Relaxed surfaces of Pd21Ge8Te6Ir (Cm)

Miller indices refer to the conventional cell with roughly a = 6.7 Å, b = 11.6 Å, c = 16.6 Å, beta = 101.9°. A slab's termination, or an adsorbate's site, needn't be the most stable one. Unless it was free, the lattice is the bulk crystal's, which may come from another functional.

A (001) slab with S added as an adsorbate (Ge16Ir2Pd42STe12), relaxed in RPBE with the first 38 atoms held:
73
Lattice="6.8362 0 0 0 11.8289 0 0 0 30.7259" pbc="T T F"
Te 6.835 7.776 6.12
Te 3.416 9.967 6.12
Te 6.78 0.204 7.146
Te 3.362 5.71 7.146
Pd 4.16 0.089 7.741
Pd 0.742 5.825 7.741
Pd 4.688 8.188 7.656
Pd 1.269 9.555 7.656
Pd 1.332 2.408 7.821
Pd 4.75 3.506 7.821
Pd 5.21 5.949 9.293
Pd 1.791 11.795 9.293
Pd 5.923 1.576 9.402
Pd 2.504 4.339 9.402
Pd 2.504 7.49 9.402
Pd 5.923 10.253 9.402
Ge 3.419 1.973 9.465
Ge 0.001 3.941 9.465
Ge 0.001 7.888 9.465
Ge 3.419 9.856 9.465
Ge 0.046 0 11.113
Pd 4.125 0 11.124
Pd 0.707 5.914 11.124
Ge 3.464 5.914 11.113
Pd 1.382 2.268 11.151
Pd 4.8 3.646 11.151
Pd 4.8 8.183 11.151
Pd 1.382 9.561 11.151
Pd 5.923 1.58 12.869
Ge 3.418 1.969 12.9
Ge 0 3.945 12.9
Pd 2.504 4.334 12.869
Pd 2.504 7.495 12.869
Ge 0 7.884 12.9
Ge 3.418 9.86 12.9
Pd 5.923 10.249 12.869
Pd 1.824 0 12.978
Pd 5.242 5.914 12.978
Pd 1.305 2.363 14.661
Pd 4.732 3.55 14.66
Pd 0.781 5.926 14.664
Ge 3.357 5.924 14.678
Pd 4.724 8.294 14.676
Pd 1.293 9.459 14.678
Pd 4.203 11.814 14.657
Ge 6.783 11.82 14.683
Pd 1.819 0.002 16.298
Ge 3.432 1.978 16.35
Pd 5.212 5.916 16.285
Ge 6.834 3.938 16.351
Ge 6.833 7.892 16.356
Ge 3.426 9.857 16.369
Pd 5.939 1.582 16.508
Pd 2.515 4.329 16.496
Pd 2.521 7.513 16.509
Pd 5.939 10.242 16.534
Pd 0.565 5.926 18.032
Pd 3.999 11.827 18.095
Pd 1.507 2.185 18.186
Pd 4.88 3.747 18.188
Pd 4.897 8.064 18.203
Pd 1.479 9.65 18.198
Te 6.803 0.02 18.657
Te 3.333 5.901 18.684
Te 3.64 2.066 19.936
Te 0.226 3.854 19.931
Te 0.23 7.928 19.929
Te 3.662 9.762 19.924
Ir 5.171 0.018 20.663
Ir 1.682 5.891 20.673
Te 6.31 1.593 22.499
S 5.888 11.022 22.668
Te 2.648 5.851 22.916
